Relaxed surfaces of Au5Cu2Ni (Pbam)

Miller indices refer to the conventional cell with roughly a = 5.5 Å, b = 10.8 Å, c = 4.1 Å. A slab's termination, or an adsorbate's site, needn't be the most stable one. Unless it was free, the lattice is the bulk crystal's, which may come from another functional.

A (041) slab (50 Au, 20 Cu and 10 Ni atoms), relaxed in r2SCAN:
80
Lattice="5.5238 0 0 0 19.4147 0 0 0 23.5046" pbc="T T F"
Au 1.177 2.211 7.102
Au 1.584 11.918 7.102
Au 2.543 4.711 7.189
Au 5.317 4.655 7.16
Au 0.023 9.546 7.173
Au 0.219 14.419 7.189
Au 2.968 14.362 7.16
Au 2.739 19.253 7.173
Cu 3.955 2.251 7.318
Cu 1.253 7.077 7.337
Au 3.939 7.231 7.251
Cu 4.331 11.958 7.318
Cu 1.509 16.784 7.337
Au 4.347 16.939 7.251
Ni 2.861 9.602 7.356
Ni 5.425 19.31 7.356
Cu 1.193 3.837 9.412
Ni 2.715 6.258 9.395
Au 1.573 8.632 9.417
Cu 1.569 13.545 9.412
Ni 0.047 15.965 9.395
Au 1.189 18.339 9.417
Au 5.278 1.375 9.47
Au 5.458 6.293 9.539
Cu 4.303 8.726 9.453
Au 3.007 11.082 9.47
Au 2.828 16 9.539
Cu 3.983 18.433 9.453
Au 2.516 1.466 9.582
Au 3.894 3.925 9.599
Au 0.246 11.173 9.582
Au 4.392 13.633 9.599
Au 1.616 5.29 11.592
Au 3.067 7.708 11.613
Au 1.145 14.997 11.592
Au 5.218 17.415 11.613
Cu 1.194 0.513 11.714
Cu 1.568 10.221 11.714
Au 0 2.937 11.752
Ni 2.762 2.937 11.752
Cu 4.33 5.361 11.791
Ni 0 12.645 11.752
Au 2.762 12.645 11.752
Cu 3.956 15.068 11.791
Au 3.907 0.584 11.912
Au 0.305 7.874 11.892
Au 4.378 10.292 11.912
Au 2.457 17.581 11.892
Au 1.63 1.949 13.905
Au 3.008 4.408 13.923
Au 1.132 11.656 13.905
Au 5.278 14.116 13.923
Au 0.246 4.499 14.034
Au 2.696 9.289 13.966
Au 2.516 14.207 14.034
Au 0.066 18.996 13.966
Cu 4.331 2.037 14.093
Cu 1.541 6.856 14.052
Au 4.335 6.95 14.087
Ni 5.477 9.324 14.11
Cu 3.955 11.744 14.093
Cu 1.221 16.563 14.052
Au 3.951 16.657 14.087
Ni 2.809 19.031 14.11
Ni 0.099 5.979 16.149
Ni 2.663 15.687 16.149
Cu 1.569 3.623 16.186
Cu 4.015 8.505 16.168
Cu 1.193 13.331 16.186
Cu 4.271 18.212 16.168
Au 0.206 1.219 16.344
Au 2.981 1.163 16.315
Au 2.785 6.036 16.331
Au 1.177 8.35 16.254
Au 2.556 10.927 16.344
Au 5.305 10.87 16.315
Au 5.501 15.743 16.331
Au 1.585 18.058 16.254
Au 4.346 3.664 16.402
Au 3.939 13.371 16.402

A (031) slab (40 Au, 16 Cu and 8 Ni atoms), relaxed in r2SCAN with the first 24 atoms held:
64
Lattice="5.5238 0 0 0 16.2777 0 0 0 24.7111" pbc="T T F"
Au 1.594 9.747 10.408
Cu 4.315 9.854 10.524
Au 0 7.434 10.844
Ni 2.762 7.434 10.844
Cu 1.209 5.014 11.164
Au 3.93 5.121 11.281
Au 5.276 2.56 11.446
Au 2.514 2.695 11.594
Au 1.168 0.134 11.759
Cu 3.971 0.241 11.876
Ni 0 14.099 12.196
Au 2.762 14.099 12.196
Cu 1.553 11.679 12.515
Au 4.356 11.786 12.632
Au 3.01 9.225 12.798
Au 0.248 9.36 12.945
Au 1.594 6.799 13.111
Cu 4.315 6.906 13.227
Au 0 4.486 13.547
Ni 2.762 4.486 13.547
Cu 1.209 2.066 13.867
Au 3.93 2.173 13.983
Au 5.276 15.89 14.149
Au 2.514 16.025 14.296
Au 4.372 1.271 7.327
Cu 1.478 0.982 7.399
Au 0.17 14.996 7.445
Au 2.931 15.004 7.425
Au 1.574 12.592 7.67
Cu 4.304 12.671 7.88
Au 0.017 10.311 8.098
Ni 2.879 10.409 8.26
Au 3.939 8.068 8.527
Cu 1.276 7.938 8.562
Au 5.322 5.543 8.735
Au 2.539 5.601 8.83
Au 1.165 3.124 8.887
Cu 3.952 3.239 9.123
Ni 0.056 0.786 9.506
Au 2.808 0.823 9.567
Cu 1.543 14.65 9.792
Au 4.371 14.747 9.942
Au 2.995 12.202 10.147
Au 0.244 12.311 10.243
Au 1.152 13.453 14.454
Cu 3.982 13.559 14.602
Au 2.734 11.143 14.86
Ni 5.502 11.135 14.931
Cu 1.483 8.694 15.215
Au 4.297 8.731 15.203
Au 2.989 6.211 15.615
Au 0.219 6.31 15.812
Au 1.596 3.791 15.876
Cu 4.29 3.92 15.861
Ni 2.701 1.483 16.178
Au 0.015 1.553 16.306
Cu 1.223 15.454 16.54
Au 3.984 15.537 16.729
Au 5.338 13.081 16.935
Au 2.603 13.151 16.976
Cu 4.109 10.69 17.089
Au 1.239 10.7 17.245
Ni 0.048 8.469 17.319
Au 2.764 8.409 17.482
